Relaxed surfaces of CaTaNO2 (Pnma)

Miller indices refer to the conventional cell with roughly a = 5.6 Å, b = 7.9 Å, c = 5.5 Å. A slab's termination, or an adsorbate's site, needn't be the most stable one. Unless it was free, the lattice is the bulk crystal's, which may come from another functional.

A (100) slab (8 Ca, 8 N, 16 O and 8 Ta atoms), relaxed in r2SCAN:
40
Lattice="5.4692 0 0 0 8.1299 0 0 0 25.2029" pbc="T T F"
O 4.509 4.066 7.607
O 4.509 8.129 7.607
N 2.536 2.032 8.322
N 2.536 6.097 8.33
Ca 0.09 2.032 8.413
Ca 0.089 6.097 8.42
Ta 2.909 0.001 8.513
Ta 2.909 4.064 8.513
O 0.949 0.003 9.469
O 0.949 4.061 9.469
O 3.654 0.004 10.249
O 3.654 4.061 10.249
Ta 0.086 0 11.175
Ta 0.086 4.065 11.175
N 5.356 6.097 11.248
Ca 2.805 2.032 11.321
N 5.359 2.032 11.259
Ca 2.808 6.097 11.318
O 1.714 4.069 12.218
O 1.714 8.126 12.218
O 4.449 4.069 12.985
O 4.449 8.126 12.985
Ca 0.071 2.032 13.882
N 2.624 2.032 13.944
Ca 0.074 6.097 13.885
Ta 2.821 0 14.028
Ta 2.821 4.065 14.028
N 2.622 6.097 13.955
O 0.919 0.004 14.954
O 0.919 4.061 14.954
O 3.684 0.003 15.734
O 3.684 4.061 15.734
Ta 0.174 0.001 16.69
Ta 0.174 4.064 16.69
Ca 2.824 2.032 16.79
Ca 2.824 6.097 16.783
N 5.271 2.032 16.881
N 5.27 6.097 16.873
O 1.775 4.066 17.596
O 1.775 8.129 17.596

A (100) slab (8 Ca, 8 N, 16 O and 8 Ta atoms), relaxed in r2SCAN with the first 16 atoms held:
40
Lattice="5.4747 0 0 0 8.1299 0 0 0 25.1918" pbc="T T F"
Ta 2.737 0 11.229
Ca 5.432 2.032 11.175
Ta 2.737 4.065 11.229
N 2.601 6.097 11.191
N 2.873 2.032 11.266
Ca 0.043 6.097 11.282
O 0.985 0.092 12.213
O 0.985 3.973 12.213
O 3.723 4.157 12.979
O 3.723 8.038 12.979
Ca 2.78 2.032 13.91
N 0.136 6.097 13.926
Ta 0 0 13.963
N 5.339 2.032 14.001
Ta 0 4.065 13.963
Ca 2.694 6.097 14.016
O 3.726 4.087 7.628
O 3.726 8.108 7.628
N 0.25 6.097 8.329
N 0.168 2.032 8.371
Ca 2.663 2.032 8.449
Ta 5.329 4.08 8.521
Ca 2.648 6.097 8.514
Ta 5.329 8.115 8.521
O 1.796 0.054 9.503
O 1.796 4.011 9.503
O 4.555 4.131 10.261
O 4.555 8.063 10.261
O 1.818 0.067 14.931
O 1.818 3.998 14.931
O 4.533 4.119 15.689
O 4.533 8.076 15.689
Ta 2.592 0.015 16.671
Ca 5.386 2.032 16.678
Ta 2.592 4.05 16.671
Ca 5.4 6.097 16.742
N 2.906 6.097 16.821
N 2.987 2.032 16.863
O 0.989 0.022 17.564
O 0.989 4.043 17.564

A (010) slab (16 Ca, 16 N, 32 O and 16 Ta atoms), relaxed in r2SCAN:
80
Lattice="5.4692 0 0 0 10.9494 0 0 0 31.2797" pbc="T T F"
N 5.346 3.062 7.352
N 2.611 5.15 7.352
Ca 2.894 2.894 7.452
Ca 0.159 5.318 7.452
O 1.75 1.637 9.105
Ta 0.015 2.663 9.141
Ta 2.75 5.549 9.141
O 4.485 6.575 9.105
O 4.359 1.033 9.219
O 1.624 7.179 9.219
O 3.828 3.833 9.582
O 1.093 4.379 9.582
Ta 2.739 0.03 9.755
Ta 0.004 8.182 9.755
O 3.839 9.315 9.751
O 1.105 9.846 9.751
Ca 2.644 2.897 11.359
Ca 5.378 5.315 11.359
N 2.788 0.416 11.524
N 0.076 2.531 11.548
N 2.811 5.681 11.548
N 0.053 7.796 11.524
Ca 5.359 0.091 11.571
Ca 2.624 8.121 11.571
O 3.794 9.276 13.27
O 1.059 9.886 13.27
Ta 5.461 2.73 13.418
O 3.697 3.72 13.436
O 0.963 4.492 13.436
Ta 2.727 5.482 13.418
Ta 5.461 8.23 13.74
Ta 2.727 10.932 13.74
O 4.453 1.016 13.787
O 1.665 1.695 13.813
O 4.4 6.517 13.813
O 1.719 7.196 13.787
Ca 2.826 2.75 15.581
Ca 0.091 5.462 15.581
N 5.383 8.502 15.588
N 2.649 10.66 15.588
N 5.383 3.027 15.692
N 2.649 5.185 15.692
Ca 2.826 8.225 15.699
Ca 0.091 10.937 15.699
O 4.4 1.043 17.466
O 1.719 1.721 17.493
Ta 5.461 2.755 17.54
Ta 2.727 5.457 17.54
O 4.453 6.491 17.493
O 1.665 7.169 17.466
O 3.697 9.195 17.843
O 0.963 9.967 17.843
Ta 2.727 0.008 17.862
Ta 5.461 8.205 17.862
O 3.794 3.801 18.009
O 1.059 4.411 18.009
N 2.811 0.206 19.732
Ca 2.624 2.646 19.709
Ca 5.359 5.566 19.709
N 0.076 8.006 19.732
N 0.053 2.322 19.756
N 2.788 5.89 19.756
Ca 2.644 8.371 19.921
Ca 5.378 10.79 19.921
Ta 0.004 2.708 21.525
O 3.839 3.841 21.529
O 1.105 4.371 21.529
Ta 2.739 5.504 21.525
O 3.828 9.308 21.698
O 1.093 9.854 21.698
Ta 2.75 0.074 22.138
O 1.624 1.705 22.061
O 4.359 6.507 22.061
Ta 0.015 8.138 22.138
O 4.485 1.101 22.175
O 1.75 7.112 22.175
Ca 2.894 8.368 23.827
Ca 0.159 10.793 23.827
N 5.346 8.537 23.928
N 2.611 10.625 23.928
